Relaxed crystal structures

AlCr4SiS8 (Pmc21), relaxed in r2SCAN+U:
{"group": "Pmc2_1", "cell": {"a": 7.32, "b": 5.875, "c": 12.483}, "sites": [["Si", "2a", 0, 0.8697, 0.411], ["Al", "2b", 0.5, 0.682, 0.5813], ["Cr", "4c", 0.2454, 0.7191, -0.0059], ["Cr", "2a", 0, 0.2574, 0.2245], ["Cr", "2b", 0.5, 0.2447, 0.7579], ["S", "2a", 0, 0.5119, 0.4065], ["S", "2b", 0.5, 0.0617, 0.5807], ["S", "2a", 0, 1.0268, 0.5654], ["S", "2b", 0.5, 0.5153, 0.4177], ["S", "4c", 0.2297, 1.0257, 0.3331], ["S", "4c", 0.2573, 0.5088, 0.6577]]}

AlCr4SiS8 (P21), relaxed in r2SCAN+U:
{"group": "P2_1", "cell": {"a": 5.888, "b": 12.513, "c": 7.343, "beta": 93.46}, "sites": [["Si", "2a", 0.8714, 0.411, -0.0285], ["Al", "2a", 0.6792, 0.5861, 0.4949], ["Cr", "2a", 0.7184, 0.9958, 0.2656], ["Cr", "2a", 0.7244, 0.9953, 0.7691], ["Cr", "2a", 0.2573, 0.2264, -0.0088], ["Cr", "2a", 0.251, 0.7596, 0.501], ["S", "2a", 0.5169, 0.409, 0.9763], ["S", "2a", 0.0557, 0.5862, 0.4936], ["S", "2a", 0.0321, 0.5647, -0.0299], ["S", "2a", 0.5132, 0.4226, 0.493], ["S", "2a", 0.0289, 0.3333, 0.2044], ["S", "2a", 0.0263, 0.3336, 0.7467], ["S", "2a", 0.506, 0.6592, 0.2461], ["S", "2a", 0.5066, 0.6611, 0.7331]]}
